Relaxed surfaces of LaCu3 (Pnma)

Miller indices refer to the conventional cell with roughly a = 7.6 Å, b = 6.9 Å, c = 5.5 Å. A slab's termination, or an adsorbate's site, needn't be the most stable one. Unless it was free, the lattice is the bulk crystal's, which may come from another functional.

A (010) slab (24 Cu and 8 La atoms), relaxed in r2SCAN:
32
Lattice="5.4942 0 0 0 7.5212 0 0 0 28.3629" pbc="T T F"
Cu 2.055 1.246 8.039
Cu 0.692 5.006 8.039
La 4.812 0.294 8.772
La 3.43 4.055 8.772
Cu 0.81 2.868 9.297
Cu 1.937 6.629 9.297
Cu 2.565 1.315 10.38
Cu 0.182 5.076 10.38
Cu 4.776 2.588 11.168
Cu 3.466 6.348 11.168
La 1.991 3.475 12.416
La 0.756 7.236 12.416
Cu 3.606 0.942 12.568
Cu 4.636 4.702 12.568
Cu 5.031 2.538 13.736
Cu 3.21 6.298 13.736
Cu 2.284 1.223 14.627
Cu 0.463 4.984 14.627
Cu 0.859 2.819 15.795
Cu 1.889 6.58 15.795
La 4.738 0.286 15.947
La 3.503 4.046 15.947
Cu 2.028 1.173 17.195
Cu 0.719 4.934 17.195
Cu 5.312 2.446 17.982
Cu 2.929 6.206 17.982
Cu 3.557 0.892 19.065
Cu 4.684 4.653 19.065
La 2.065 3.466 19.591
La 0.682 7.227 19.591
Cu 4.802 2.515 20.324
Cu 3.439 6.276 20.324

A (010) slab with F added as an adsorbate (48 Cu, 1 F and 16 La atoms), relaxed in r2SCAN with the first 32 atoms held:
65
Lattice="5.4942 7.5212 0 -5.4942 7.5212 0 0 0 28.3629" pbc="T T F"
Cu 0.692 5.006 6.789
Cu -3.439 8.767 6.789
Cu 2.055 8.767 6.789
Cu 0.692 12.528 6.789
La -2.065 4.055 7.522
La -0.682 7.815 7.522
La 4.812 7.815 7.522
La -2.065 11.576 7.522
Cu 0.81 2.868 8.047
Cu -3.557 6.629 8.047
Cu 1.937 6.629 8.047
Cu 0.81 10.39 8.047
Cu 0.182 5.076 9.13
Cu -2.929 8.836 9.13
Cu 2.565 8.836 9.13
Cu 0.182 12.597 9.13
Cu -0.719 2.588 9.918
Cu -2.028 6.348 9.918
Cu 3.466 6.348 9.918
Cu -0.719 10.109 9.918
La 1.991 3.475 11.166
La -4.738 7.236 11.166
La 0.756 7.236 11.166
La 1.991 10.996 11.166
Cu -0.859 4.702 11.318
Cu -1.889 8.463 11.318
Cu 3.606 8.463 11.318
Cu -0.859 12.223 11.318
Cu -0.463 2.538 12.486
Cu -2.284 6.298 12.486
Cu 3.21 6.298 12.486
Cu -0.463 10.059 12.486
Cu 0.471 4.994 13.381
Cu 2.278 8.748 13.371
Cu -3.194 8.752 13.368
Cu 0.445 12.515 13.38
Cu 0.866 2.83 14.519
Cu -3.609 6.589 14.532
Cu 1.904 6.58 14.548
Cu 0.858 10.352 14.529
La -1.986 4.044 14.696
La -0.734 7.798 14.693
La 4.737 7.837 14.681
La -1.994 11.568 14.765
Cu -3.438 8.718 15.912
Cu 1.989 8.697 15.936
Cu 0.721 12.468 15.933
Cu 0.754 4.934 15.975
Cu -0.061 2.496 16.745
Cu -2.537 6.241 16.695
Cu -0.165 10.005 16.725
Cu 2.903 6.249 16.76
Cu -0.879 4.646 17.749
Cu -1.931 8.467 17.791
Cu 3.543 8.452 17.761
Cu -0.827 12.206 17.81
La -4.808 7.26 18.252
La 2.025 11 18.364
La 0.658 7.175 18.464
La 2.05 3.64 18.623
Cu -0.713 2.511 19.036
Cu -2.106 6.306 19.036
Cu 3.598 6.414 19.098
Cu -0.699 10.054 19.061
F 1.616 5.568 19.939

A (010) slab (48 Cu and 16 La atoms), relaxed in r2SCAN with the first 32 atoms held:
64
Lattice="5.4942 7.5212 0 -5.4942 7.5212 0 0 0 28.3629" pbc="T T F"
Cu 0.692 5.006 6.789
Cu -3.439 8.767 6.789
Cu 2.055 8.767 6.789
Cu 0.692 12.528 6.789
La -2.065 4.055 7.522
La -0.682 7.815 7.522
La 4.812 7.815 7.522
La -2.065 11.576 7.522
Cu 0.81 2.868 8.047
Cu -3.557 6.629 8.047
Cu 1.937 6.629 8.047
Cu 0.81 10.39 8.047
Cu 0.182 5.076 9.13
Cu -2.929 8.836 9.13
Cu 2.565 8.836 9.13
Cu 0.182 12.597 9.13
Cu -0.719 2.588 9.918
Cu -2.028 6.348 9.918
Cu 3.466 6.348 9.918
Cu -0.719 10.109 9.918
La 1.991 3.475 11.166
La -4.738 7.236 11.166
La 0.756 7.236 11.166
La 1.991 10.996 11.166
Cu -0.859 4.702 11.318
Cu -1.889 8.463 11.318
Cu 3.606 8.463 11.318
Cu -0.859 12.223 11.318
Cu -0.463 2.538 12.486
Cu -2.284 6.298 12.486
Cu 3.21 6.298 12.486
Cu -0.463 10.059 12.486
Cu 0.467 4.989 13.374
Cu -3.2 8.748 13.375
Cu 2.285 8.748 13.372
Cu 0.47 12.515 13.375
Cu 0.867 2.822 14.529
Cu -3.599 6.587 14.548
Cu 1.889 6.585 14.54
Cu 0.862 10.346 14.532
La -1.986 4.046 14.705
La -0.751 7.807 14.698
La 4.738 7.815 14.696
La -1.986 11.573 14.706
Cu 0.728 4.936 15.948
Cu -3.459 8.71 15.942
Cu 2.028 8.702 15.937
Cu 0.724 12.461 15.945
Cu -0.139 2.474 16.729
Cu -2.556 6.217 16.733
Cu 2.923 6.218 16.727
Cu -0.154 9.988 16.726
Cu -0.798 4.667 17.827
Cu -1.925 8.437 17.807
Cu 3.568 8.433 17.796
Cu -0.805 12.19 17.821
La -4.803 7.242 18.328
La 0.692 7.24 18.341
La 2.078 3.493 18.376
La 2.075 11.007 18.357
Cu -0.678 2.516 19.067
Cu -2.048 6.301 19.074
Cu 3.442 6.302 19.069
Cu -0.672 10.046 19.066
